Orthorhombic LaNi3Cu2 from first principles

The starting structure is a guess, made by putting other elements into another crystal's structure, and relaxing or resizing it with learned potentials.

The geometry is from r2SCAN (500 eV cutoff) under symmetry constraints. Values from the hybrid HSE06 follow a separate relaxation.

Computing times, on virtual CPUs of a shared AMD EPYC server
Method | k-points | One run
r2SCAN | 9×9×10 | 2.1 min on 1 CPU
r2SCAN+rVV10 | 9×9×10 | 86 s on 1 CPU
HSE06 | 7×7×8 | 62 s on 6 CPUs
One run is the wall time to compute the 6-atom cell from scratch, at fixed geometry with those k-points, plus any analysis of its bands, orbitals and charges, which differs between methods.

The properties listed below are for a state with no moment on Ni. The plasma energy is the unscreened one, from the bands' slopes on the Fermi surface, which was sampled on a fine grid of its own, and not on the k-mesh. It is not the plasmon's energy, which is shifted by transitions between bands. Among metals that have been measured, Drude fits to optical data mostly come within 10% of such values for simple and noble metals. They are up to about 40% lower for transition metals and their compounds, and lower still for strongly correlated ones. The mean over directions is a root mean square. The resistivity is only the part that phonons cause in a perfect, ordered crystal, by the Boltzmann equation with harmonic phonons and no thermal expansion. In tests, half of 74 compounds measured 1.1 to 2 times r2SCAN's value, or 1.2 to 2.1 times PBEsol's, in part from their defects. A quarter measured more, carbides often several times as much, and a few about a third less than was computed. The mean over directions is the inverse of the mean conductivity, and is near a polycrystal's value. HSE06 tends to make a metal's bands too wide and its moments too large, so a GGA is often nearer to measurement.

Orthorhombic, Cmmm (No. 65), with a = 5.008 Å, b = 8.594 Å, c = 4.021 Å
Ni 2c (0, 1/2, 1/2), 4i (0, 0.342, 0)
Cu 4f (1/4, 1/4, 1/2)
La 2a (0, 0, 0)

Property | r2SCAN | HSE06
Formation energy (eV/atom) | −0.217 | −0.198
Volume per atom (Å³) | 14.42 | 14.64
Resistivity from phonons at 300 K (mean over directions), in μΩ cm | 18.5 | n/a
Drude plasma energy (mean over directions), in eV | 3.89 | n/a

It has no band gap in r2SCAN, and the states at the Fermi level are mainly Ni d. It has none in HSE06 either.

At 0 K, r2SCAN finds no imaginary vibration in a supercell of 72 atoms.